Relaxed structures: Fm-3m Ca(111) on Pbcn W2C(010)

7 cells of Ca(111) on 4 of W2C(010), with [12-3] along [001]; the film is strained by +4.5% and +0.0% in the plane and −0.6% along its normal. The learned potential PET-MAD placed the film on the substrate, for up to three pairs of terminations. DFT then relaxed up to 6 Å on each side of the interface, with the rest of the substrate held and the rest of the film rigid, and the same atoms of each slab alone.

The interface (C32Ca28W64), relaxed in r2SCAN+rVV10:
124
Lattice="0 10.3883 0 -9.4096 -5.1941 0 0 0 35.84" pbc="T T F"
C -7.061 1.294 6.78
C -2.356 1.294 6.78
C -7.061 6.488 6.78
C -2.356 6.488 6.78
W -5.804 -2.336 7.121
W -8.311 -0.276 7.123
W -3.607 -0.276 7.123
W -5.804 2.858 7.121
W -1.1 2.858 7.121
W -8.311 4.918 7.123
W -3.607 4.918 7.123
W -1.1 8.052 7.121
W -8.322 -3.007 8.345
W -5.789 0.4 8.344
W -1.085 0.4 8.344
W -8.322 2.187 8.345
W -3.617 2.187 8.345
W -5.789 5.594 8.344
W -1.085 5.594 8.344
W -3.617 7.382 8.345
C -7.056 -1.304 8.353
C -7.056 3.89 8.353
C -2.351 3.89 8.353
C -2.351 9.085 8.353
W -5.922 -2.159 9.939
W -8.194 -0.447 9.936
W -3.489 -0.447 9.936
C -4.705 1.295 9.934
C 0 1.295 9.934
W -5.922 3.035 9.939
W -1.218 3.035 9.939
W -8.194 4.747 9.936
W -3.489 4.747 9.936
C -4.705 6.489 9.934
C 0 6.489 9.934
W -1.218 8.229 9.939
W -8.195 -3.028 11.414
C -4.705 -1.301 11.41
W -5.921 0.425 11.414
W -1.216 0.425 11.414
W -8.195 2.166 11.414
W -3.49 2.166 11.414
C -4.705 3.893 11.41
C 0 3.893 11.41
W -5.921 5.619 11.414
W -1.216 5.619 11.414
W -3.49 7.36 11.414
C 0 9.087 11.41
W -5.85 -2.157 12.96
W -8.265 -0.443 12.956
W -3.566 -0.441 12.964
C -7.053 1.296 12.975
C -2.355 1.297 12.976
W -5.847 3.037 12.962
W -1.141 3.032 12.962
W -3.561 4.747 12.961
W -8.264 4.753 12.958
C -7.057 6.492 12.978
C -2.357 6.489 12.971
W -1.146 8.23 12.953
W -8.302 -3.029 14.411
W -5.818 0.436 14.421
W -1.117 0.429 14.415
W -8.3 2.167 14.4
W -3.585 2.164 14.424
W -5.807 5.627 14.412
W -1.118 5.613 14.403
W -3.591 7.358 14.412
C -7.054 -1.299 14.47
C -2.361 -1.295 14.47
C -7.055 3.897 14.469
C -2.352 3.888 14.482
W -5.939 -2.156 16.049
W -8.184 -0.442 16.034
C -4.702 1.311 16.026
C 0 1.286 16.015
W -5.932 3.04 16.038
W -8.175 4.762 16.041
C -4.681 6.507 16.01
C -0.022 6.471 15.985
W -1.248 8.198 16.018
W -3.471 -0.419 16.055
W -1.232 3.009 16.057
W -3.462 4.773 16.054
W -8.141 -2.95 17.288
W -1.234 0.281 17.294
W -5.947 0.355 17.318
W -8.191 2.231 17.256
W -3.482 2.286 17.339
W -1.219 5.518 17.322
W -5.927 5.559 17.284
W -3.465 7.479 17.331
C -9.401 -1.324 17.648
C -4.716 -1.281 17.647
C -9.368 3.89 17.591
C -4.716 3.913 17.645
Ca -5.837 -2.607 19.493
Ca -8.273 -0.037 19.508
Ca -3.715 0.05 19.546
Ca -0.905 2.394 19.545
Ca -6.186 3.004 19.459
Ca -3.434 5.041 19.491
Ca -1.03 8.078 19.52
Ca -7.309 6.286 22.635
Ca -5.958 -0.319 22.828
Ca -3.288 7.173 22.774
Ca -1.832 0.371 22.911
Ca -8.549 2.599 22.917
Ca -4.478 3.329 22.892
Ca -0.579 4.19 22.917
Ca -7.75 -1.706 26.019
Ca -3.717 -0.964 26.019
Ca -6.406 2.004 26.019
Ca -2.373 2.746 26.019
Ca -9.094 4.972 26.019
Ca -5.062 5.714 26.019
Ca -1.029 6.456 26.019
Ca -5.574 -2.302 29.102
Ca -8.263 0.666 29.102
Ca -4.23 1.408 29.102
Ca -0.197 2.15 29.102
Ca -6.919 4.376 29.102
Ca -2.886 5.118 29.102
Ca -1.542 8.828 29.102

The strained slab of Fm-3m Ca(111) alone (Ca28), relaxed in r2SCAN+rVV10:
28
Lattice="0 10.3883 0 -9.4096 -5.1941 0 0 0 22.4" pbc="T T F"
Ca -9.407 -3.438 6.533
Ca -5.373 -2.697 6.533
Ca -8.057 0.274 6.532
Ca -4.03 1.014 6.534
Ca -6.717 3.983 6.533
Ca -2.685 4.723 6.532
Ca -1.342 8.434 6.531
Ca -5.888 -0.323 9.623
Ca -1.854 0.418 9.622
Ca -8.576 2.643 9.623
Ca -4.544 3.388 9.622
Ca -0.51 4.128 9.622
Ca -7.232 6.354 9.622
Ca -3.2 7.097 9.621
Ca -7.739 -1.697 12.787
Ca -3.706 -0.955 12.787
Ca -6.394 2.013 12.787
Ca -2.362 2.756 12.787
Ca -9.083 4.981 12.787
Ca -5.05 5.723 12.787
Ca -1.017 6.465 12.787
Ca -5.563 -2.292 15.869
Ca -8.251 0.675 15.869
Ca -4.218 1.418 15.869
Ca -0.186 2.16 15.869
Ca -6.907 4.386 15.869
Ca -2.874 5.128 15.869
Ca -1.53 8.838 15.869

The interface (C32Ca28W64), relaxed in r2SCAN+rVV10:
124
Lattice="0 10.3883 0 -9.4096 -5.1941 0 0 0 35.84" pbc="T T F"
C -7.062 -1.299 6.754
C -2.357 -1.299 6.754
C -7.062 3.896 6.754
C -2.357 3.895 6.754
W -8.04 -3.002 7.044
W -6.066 0.396 7.041
W -1.361 0.396 7.041
W -8.04 2.192 7.044
W -3.335 2.192 7.044
W -6.066 5.59 7.041
W -1.361 5.59 7.041
W -3.335 7.387 7.044
W -5.897 -2.185 8.389
W -8.216 -0.419 8.39
W -3.511 -0.419 8.39
C -4.706 1.294 8.381
C -0.001 1.294 8.381
W -5.897 3.009 8.389
W -1.192 3.009 8.389
W -8.216 4.775 8.39
W -3.511 4.775 8.39
C -4.706 6.488 8.381
C -0.001 6.488 8.381
W -1.192 8.204 8.389
W -8.207 -3.027 9.908
C -4.705 -1.302 9.898
W -5.91 0.425 9.911
W -1.205 0.425 9.911
W -8.207 2.167 9.908
W -3.502 2.167 9.908
C -4.705 3.893 9.898
C 0 3.893 9.898
W -5.91 5.62 9.911
W -1.205 5.62 9.911
W -3.502 7.361 9.908
C 0 9.087 9.898
C -7.057 -3.896 11.448
W -5.844 -2.174 11.422
W -8.271 -0.424 11.424
W -3.566 -0.424 11.424
C -7.057 1.298 11.448
C -2.352 1.298 11.448
W -5.844 3.02 11.422
W -1.139 3.02 11.422
W -8.271 4.77 11.424
W -3.566 4.77 11.424
C -2.352 6.493 11.448
W -1.139 8.214 11.422
W -8.26 -3.017 12.931
C -7.065 -1.296 12.91
W -5.862 0.419 12.926
W -1.151 0.424 12.936
W -8.259 2.171 12.938
W -3.548 2.177 12.928
C -7.063 3.897 12.904
C -2.346 3.893 12.912
W -5.859 5.618 12.933
W -1.153 5.615 12.936
W -3.55 7.368 12.934
C -2.345 9.087 12.905
W -3.508 -0.407 14.435
W -5.91 3.009 14.446
C -9.4 -3.884 14.476
W -5.908 -2.19 14.453
W -8.207 -0.41 14.478
C -4.711 1.3 14.454
W -1.202 3.01 14.479
W -8.214 4.787 14.457
W -3.501 4.781 14.463
C -4.704 6.489 14.47
C -0.009 6.484 14.48
W -1.198 8.196 14.461
C -4.711 -1.303 15.943
W -8.21 -3.003 16.001
C -9.401 -1.297 16.014
W -5.904 0.421 15.961
W -1.185 0.417 15.97
W -8.219 2.185 15.983
W -3.514 2.175 15.962
C -4.703 3.893 15.959
W -5.901 5.623 15.983
W -1.194 5.597 16.01
W -3.513 7.353 15.989
C 0 9.092 15.975
W -3.342 -0.464 17.28
W -6.075 3.077 17.298
W -3.382 4.755 17.348
W -6.01 -2.152 17.357
W -8.051 -0.407 17.382
W -1.34 2.988 17.364
W -8.102 4.798 17.364
W -1.329 8.211 17.356
C -2.43 1.307 17.64
C -7.042 -3.877 17.676
C -7.038 1.325 17.658
C -2.355 6.474 17.691
Ca -5.355 0.631 19.356
Ca -1.24 0.284 19.517
Ca -8.356 2.448 19.477
Ca -5.846 5.201 19.508
Ca -3.558 7.751 19.53
Ca -8.061 -2.575 19.602
Ca -1.319 5.104 19.598
Ca -4.384 3.725 22.654
Ca -5.761 -2.913 22.842
Ca -7.22 0.741 22.82
Ca -8.419 4.58 22.769
Ca -3.153 0.022 22.906
Ca -0.475 2.982 22.924
Ca -1.722 6.82 22.914
Ca -7.966 -3.571 26.003
Ca -5.278 -0.603 26.003
Ca -9.31 0.139 26.003
Ca -2.589 2.365 26.003
Ca -6.622 3.107 26.003
Ca -3.933 6.076 26.003
Ca -1.245 9.044 26.003
Ca -7.454 -1.199 29.086
Ca -0.732 1.028 29.086
Ca -4.765 1.77 29.086
Ca -8.798 2.512 29.086
Ca -2.077 4.738 29.086
Ca -6.109 5.48 29.086
Ca -3.421 8.448 29.086
